Relaxed structures: I41/amd Sn(110) on P4/nmm ZrS(001)

10 cells of Sn(110) on 10 of ZrS(001), with [1-10] along [120]; the film is strained by +0.9% and −2.7% in the plane and +1.0% along its normal. The learned potential PET-MAD placed the film on the substrate, for up to three pairs of terminations. DFT then relaxed up to 6 Å on each side of the interface, with the rest of the substrate held and the rest of the film rigid, and the same atoms of each slab alone.

The interface (S60Sn60Zr60), relaxed in r2SCAN+rVV10:
180
Lattice="3.592 7.1841 0 -14.3682 7.1841 0 0 0 40.96" pbc="T T F"
S -5.395 3.582 6.691
S -1.802 3.582 6.691
S 1.789 3.582 6.691
S -12.579 7.174 6.691
S -8.987 7.174 6.691
S -5.395 7.174 6.691
S -1.802 7.174 6.691
S 1.789 7.174 6.691
S -8.987 10.766 6.691
S -5.395 10.766 6.691
Zr -0.006 1.785 7.414
Zr -7.19 5.377 7.414
Zr -3.598 5.377 7.414
Zr -0.006 5.377 7.414
Zr -10.782 8.969 7.414
Zr -7.19 8.969 7.414
Zr -3.598 8.969 7.414
Zr -0.006 8.969 7.414
Zr -10.782 12.561 7.414
Zr -7.19 12.561 7.414
Zr -5.389 3.581 9.358
Zr -1.797 3.581 9.358
Zr -12.573 7.173 9.358
Zr -8.981 7.173 9.358
Zr -5.389 7.173 9.358
Zr -1.797 7.173 9.358
Zr 1.796 7.173 9.358
Zr -12.573 10.765 9.358
Zr -8.981 10.765 9.358
Zr -5.389 10.765 9.358
S 0.001 1.786 10.068
S -7.184 5.378 10.068
S -3.591 5.378 10.068
S 0 5.378 10.068
S -10.776 8.97 10.068
S -7.184 8.97 10.068
S -3.591 8.97 10.068
S 0 8.97 10.068
S -10.776 12.562 10.068
S -7.184 12.562 10.068
S -5.388 3.592 12.387
S -1.796 3.592 12.387
S 1.796 3.592 12.387
S -12.572 7.184 12.387
S -8.98 7.184 12.387
S -5.388 7.184 12.387
S -1.796 7.184 12.387
S 1.796 7.184 12.387
S -8.98 10.776 12.387
S -5.388 10.776 12.387
Zr -3.592 1.796 13.009
Zr 0 1.796 13.009
Zr -10.776 5.388 13.009
Zr -7.184 5.388 13.009
Zr -3.592 5.388 13.009
Zr 0 5.388 13.009
Zr -10.776 8.98 13.009
Zr -7.184 8.98 13.009
Zr -3.592 8.98 13.009
Zr -10.776 12.572 13.009
Zr -5.388 3.592 15.076
Zr -1.796 3.592 15.076
Zr 1.796 3.592 15.076
Zr -12.572 7.184 15.076
Zr -8.98 7.184 15.076
Zr -5.388 7.184 15.076
Zr -1.796 7.184 15.076
Zr 1.796 7.184 15.076
Zr -8.98 10.776 15.076
Zr -5.388 10.776 15.076
S -3.592 1.796 15.698
S 0 1.796 15.698
S -10.776 5.388 15.698
S -7.184 5.388 15.698
S -3.592 5.388 15.698
S 0 5.388 15.698
S -10.776 8.98 15.698
S -7.184 8.98 15.698
S -3.592 8.98 15.698
S -10.776 12.572 15.698
S -8.981 10.776 17.919
S -5.386 3.602 17.976
S -1.799 3.58 17.981
S 1.79 3.595 17.984
S -12.571 7.208 17.973
S -8.982 7.164 17.973
S -5.386 7.194 17.974
S -1.795 7.184 17.964
S 1.792 7.175 17.979
S -5.382 10.77 17.982
Zr -3.573 5.392 18.521
Zr -10.753 8.981 18.542
Zr -7.209 8.981 18.519
Zr -0.018 8.976 18.526
Zr -10.753 12.574 18.517
Zr -7.204 12.57 18.534
Zr -0.017 1.796 18.566
Zr -7.17 5.389 18.553
Zr -0.03 5.398 18.55
Zr -3.562 8.97 18.553
Zr -8.978 10.789 20.516
Zr -1.827 7.177 20.628
Zr -5.533 3.584 20.698
Zr -1.676 3.594 20.693
Zr 1.799 3.605 20.724
Zr -12.56 7.208 20.697
Zr -8.986 7.2 20.688
Zr -5.472 7.165 20.696
Zr 1.887 7.207 20.699
Zr -5.385 10.79 20.72
S -3.591 1.838 21.125
S -3.623 5.319 21.112
S -7.212 9.027 21.15
S -10.732 12.548 21.14
S 0.055 1.803 21.196
S -7.244 5.407 21.175
S 0.038 5.471 21.174
S -3.65 8.91 21.182
S -10.751 9.011 21.203
S -7.201 12.572 21.187
Sn -6.069 3.4 23.831
Sn -5.713 7.118 23.82
Sn 2.241 7.188 23.807
Sn -1.077 3.899 23.867
Sn -12.688 6.63 23.859
Sn -8.762 7.82 23.877
Sn -12.426 10.713 23.852
Sn -5.497 11.027 23.853
Sn -2.758 6.348 24
Sn -0.422 8.473 24.251
Sn 0.596 1.619 25.717
Sn -7.637 10.021 25.654
Sn -10.27 11.681 25.657
Sn -7.734 5.699 25.764
Sn 0.825 5.651 25.832
Sn -4.427 8.866 25.771
Sn -4.709 4.752 25.972
Sn -10.756 7.279 25.975
Sn -2.294 2.776 26.208
Sn -1.814 7.302 26.588
Sn -7.677 8.061 27.986
Sn -10.566 9.465 27.977
Sn -7.289 12.249 27.957
Sn -10.172 13.661 27.979
Sn 1.068 3.586 28.081
Sn -4.969 6.761 28.133
Sn -4.547 10.927 28.077
Sn -1.758 4.901 28.211
Sn 1.506 7.769 28.153
Sn -1.757 9.744 28.157
Sn -0.675 2.258 30.124
Sn -3.549 3.695 30.124
Sn -6.423 5.131 30.124
Sn 2.558 5.131 30.124
Sn -9.296 6.568 30.124
Sn -0.316 6.568 30.124
Sn -12.17 8.005 30.124
Sn -3.19 8.005 30.124
Sn -6.064 9.442 30.124
Sn -8.937 10.879 30.124
Sn -0.496 4.414 32.261
Sn -3.37 5.851 32.261
Sn -6.243 7.288 32.261
Sn 2.737 7.288 32.261
Sn -9.117 8.725 32.261
Sn -0.137 8.725 32.261
Sn -11.991 10.162 32.261
Sn -3.01 10.162 32.261
Sn -5.884 11.598 32.261
Sn -8.758 13.035 32.261
Sn 0.763 1.538 34.286
Sn -2.111 2.975 34.286
Sn -4.985 4.412 34.286
Sn -7.858 5.849 34.286
Sn 1.122 5.849 34.286
Sn -10.732 7.286 34.286
Sn -1.752 7.286 34.286
Sn -4.625 8.722 34.286
Sn -7.499 10.159 34.286
Sn -10.373 11.596 34.286

The strained slab of I41/amd Sn(110) alone (Sn60), relaxed in r2SCAN+rVV10:
60
Lattice="3.592 7.1841 0 -14.3682 7.1841 0 0 0 24" pbc="T T F"
Sn -1.286 0.823 6.813
Sn -4.16 2.26 6.813
Sn -7.034 3.697 6.813
Sn -9.907 5.134 6.812
Sn -0.927 5.134 6.813
Sn -12.781 6.571 6.813
Sn -3.801 6.571 6.812
Sn -6.675 8.008 6.813
Sn -9.548 9.445 6.813
Sn -12.422 10.882 6.813
Sn -1.978 3.173 8.762
Sn -4.852 4.61 8.763
Sn -7.725 6.046 8.763
Sn 1.254 6.047 8.763
Sn -10.599 7.483 8.762
Sn -1.619 7.484 8.763
Sn -13.473 8.921 8.762
Sn -4.493 8.92 8.763
Sn -7.366 10.357 8.762
Sn -10.24 11.794 8.763
Sn 0.571 4.081 10.983
Sn -2.303 5.518 10.983
Sn -5.177 6.955 10.983
Sn -8.05 8.392 10.983
Sn 0.93 8.392 10.983
Sn -10.924 9.828 10.983
Sn -1.943 9.829 10.983
Sn -4.817 11.265 10.983
Sn -7.691 12.702 10.983
Sn -10.565 14.139 10.983
Sn -0.692 2.282 13.01
Sn -3.566 3.719 13.01
Sn -6.44 5.156 13.01
Sn 2.54 5.156 13.01
Sn -9.313 6.593 13.01
Sn -0.333 6.593 13.01
Sn -12.187 8.03 13.01
Sn -3.207 8.03 13.01
Sn -6.081 9.466 13.01
Sn -8.954 10.903 13.01
Sn -0.513 4.439 15.147
Sn -3.387 5.876 15.147
Sn -6.26 7.312 15.147
Sn 2.72 7.312 15.147
Sn -9.134 8.749 15.147
Sn -0.154 8.749 15.147
Sn -12.008 10.186 15.147
Sn -3.028 10.186 15.147
Sn -5.901 11.623 15.147
Sn -8.775 13.06 15.147
Sn 0.746 1.563 17.171
Sn -2.128 3 17.171
Sn -5.002 4.436 17.171
Sn -7.875 5.873 17.171
Sn 1.105 5.873 17.171
Sn -10.749 7.31 17.171
Sn -1.769 7.31 17.171
Sn -4.643 8.747 17.171
Sn -7.516 10.184 17.171
Sn -10.39 11.621 17.171
